Relaxed structures: ZrN

In ZrN, a fraction x of the Zr atoms was replaced by Hf. Every composition used one cell of 12 atoms with 6 of these sites, and the atoms and the lattice relaxed.

HfZr5N6 (P-62m), relaxed in PBEsol (Quantum ESPRESSO):
{"group": "P-62m", "cell": {"a": 5.428, "c": 6.043}, "sites": [["Hf", "1a", 0, 0, 0], ["N", "3f", 0, 0.3934, 0], ["N", "3g", 0, 0.4017, 0.5], ["Zr", "1b", 0, 0, 0.5], ["Zr", "4h", "1/3", "2/3", 0.2502]]}

HfZrN2 (P321), relaxed in PBEsol (Quantum ESPRESSO):
{"group": "P321", "cell": {"a": 5.401, "c": 6.024}, "sites": [["Hf", "1b", 0, 0, 0.5], ["Hf", "2d", "1/3", "2/3", 0.2494], ["N", "3e", 0, 0.4076, 0], ["N", "3f", 0, 0.3972, 0.5], ["Zr", "1a", 0, 0, 0], ["Zr", "2d", "1/3", "2/3", 0.7499]]}

Hf5ZrN6 (P-6), relaxed in PBEsol (Quantum ESPRESSO):
{"group": "P-6", "cell": {"a": 5.379, "c": 6.02}, "sites": [["Hf", "1c", "1/3", "2/3", 0], ["Hf", "1d", "1/3", "2/3", 0.5], ["Hf", "1e", "2/3", "1/3", 0], ["Hf", "2g", 0, 0, 0.2519], ["N", "6l", 0.0015, 0.402, 0.2476], ["Zr", "1f", "2/3", "1/3", 0.5]]}

HfN (P-62m), relaxed in r2SCAN (VASP):
{"group": "P-62m", "cell": {"a": 5.378, "c": 3.025}, "sites": [["Hf", "1a", 0, 0, 0], ["Hf", "2d", "1/3", "2/3", 0.5], ["N", "3f", 0, 0.5952, 0]]}

HfN (P-62m), relaxed in PBEsol (Quantum ESPRESSO):
{"group": "P-62m", "cell": {"a": 5.365, "c": 3.006}, "sites": [["Hf", "1a", 0, 0, 0], ["Hf", "2d", "1/3", "2/3", 0.5], ["N", "3f", 0, 0.4037, 0]]}
